Relaxed structures from a DFT study of these cases:
- MoCl5 adsorbed on a full inhibitor layer of aniline (bound by aniline → aniline*; 1.8 per nm²) on bare Pt(111)
- MoCl5 adsorbed on a full inhibitor layer of aniline (bound by aniline → aniline*; 1.8 per nm²), less one molecule per cell, on bare Pt(111)
- the reaction MoCl5 → MoCl4* + Cl* at a full inhibitor layer of aniline (bound by aniline → aniline*; 1.8 per nm²), less one molecule per cell, on bare Pt(111)

They can include metastable forms and reference structures, such as a clean host or a free molecule. Learned potentials proposed many of the starting structures, and made any amorphous part.

A slab (C12Cl5H14MoN2Pt100), relaxed in r2SCAN+rVV10 with the first 50 atoms held:
134
Lattice="13.878 0 0 -6.939 12.0187 0 0 0 25" pbc="T T F"
Pt 0 1.602 6
Pt 2.776 1.602 6
Pt 5.551 1.602 6
Pt 8.327 1.602 6
Pt 11.102 1.602 6
Pt -1.388 4.006 6
Pt 1.388 4.006 6
Pt 4.163 4.006 6
Pt 6.939 4.006 6
Pt 9.715 4.006 6
Pt -2.776 6.41 6
Pt 0 6.41 6
Pt 2.776 6.41 6
Pt 5.551 6.41 6
Pt 8.327 6.41 6
Pt -4.163 8.814 6
Pt -1.388 8.814 6
Pt 1.388 8.814 6
Pt 4.163 8.814 6
Pt 6.939 8.814 6
Pt -5.551 11.217 6
Pt -2.776 11.217 6
Pt 0 11.217 6
Pt 2.776 11.217 6
Pt 5.551 11.217 6
Pt 1.388 0.801 8.266
Pt 4.163 0.801 8.266
Pt 6.939 0.801 8.266
Pt 9.715 0.801 8.266
Pt 12.49 0.801 8.266
Pt 0 3.205 8.266
Pt 2.776 3.205 8.266
Pt 5.551 3.205 8.266
Pt 8.327 3.205 8.266
Pt 11.102 3.205 8.266
Pt -1.388 5.609 8.266
Pt 1.388 5.609 8.266
Pt 4.163 5.609 8.266
Pt 6.939 5.609 8.266
Pt 9.715 5.609 8.266
Pt -2.776 8.012 8.266
Pt 0 8.012 8.266
Pt 2.776 8.012 8.266
Pt 5.551 8.012 8.266
Pt 8.327 8.012 8.266
Pt -4.163 10.416 8.266
Pt -1.388 10.416 8.266
Pt 1.388 10.416 8.266
Pt 4.163 10.416 8.266
Pt 6.939 10.416 8.266
Pt 2.817 0.012 10.538
Pt 11.084 0.005 10.532
Pt -1.351 2.377 10.478
Pt 6.941 2.373 10.48
Pt 9.73 2.458 10.541
Pt -2.773 4.812 10.542
Pt 0.043 4.769 10.47
Pt 2.796 4.769 10.529
Pt 5.524 4.799 10.508
Pt 8.335 4.825 10.535
Pt -1.407 7.184 10.487
Pt 1.391 7.23 10.484
Pt 6.963 7.195 10.522
Pt 9.712 7.202 10.543
Pt 4.161 7.259 10.506
Pt -5.523 9.597 10.548
Pt 0.007 9.606 10.506
Pt 5.543 9.608 10.516
Pt -6.912 12.003 10.477
Pt 1.447 2.393 10.594
Pt 4.194 2.384 10.571
Pt -2.807 9.619 10.557
Pt 2.773 9.637 10.562
Pt -1.342 11.96 10.57
Pt 1.414 12.007 10.554
Pt 6.925 3.947 12.707
Pt -1.336 3.957 12.723
Pt 0.035 6.338 12.712
Pt 2.787 6.36 12.7
Pt 5.47 6.442 12.745
Pt -1.368 8.759 12.723
Pt 5.649 1.507 12.834
Pt 0.048 1.566 12.812
Pt 8.353 1.652 12.761
Pt 11.182 1.668 12.789
Pt -2.683 6.379 12.844
Pt 1.355 8.711 12.823
Pt 6.89 8.851 12.766
Pt -5.526 11.184 12.784
Pt 5.641 11.258 12.755
Pt 4.205 3.934 12.926
Pt 1.389 3.952 12.909
Pt 9.724 4.025 12.943
Pt 8.168 6.384 12.892
Pt 4.135 8.868 12.928
Pt -2.746 11.106 12.876
Pt 0.1 11.117 12.945
Pt 2.879 11.359 12.914
Pt 2.804 1.537 12.96
Pt -4.161 8.689 12.963
C 9.494 4.736 14.95
C 8.335 5.646 14.928
C -2.933 6.808 14.912
C 8.474 7.064 14.946
C -4.101 7.735 14.891
C 1.095 9.11 14.902
C 3.611 9.341 14.945
C 0.875 10.58 14.887
C 3.395 10.801 14.949
Mo 4.197 1.937 14.996
C 2.095 11.382 14.961
Cl 0.991 4.483 15.203
H 7.383 5.217 15.229
C -3.11 5.402 15.209
C 2.399 8.555 15.182
Cl -2.788 11.447 15.232
H 8.922 0.392 15.287
H -2.016 7.24 15.307
H 7.625 7.66 15.264
H 0.26 8.524 15.28
H 4.234 11.409 15.27
Cl 4.429 4.324 15.358
H 9.333 3.832 15.536
H -4.002 8.615 15.529
H 4.469 9.017 15.534
H 0.042 10.941 15.495
H 11.68 3.688 15.73
H -1.164 5.026 15.721
H 1.748 6.674 15.675
H 3.427 6.887 15.681
N 2.52 7.335 15.708
N -2.127 4.696 15.764
Cl 6.348 1.768 15.964
Cl 2.696 1.857 16.729
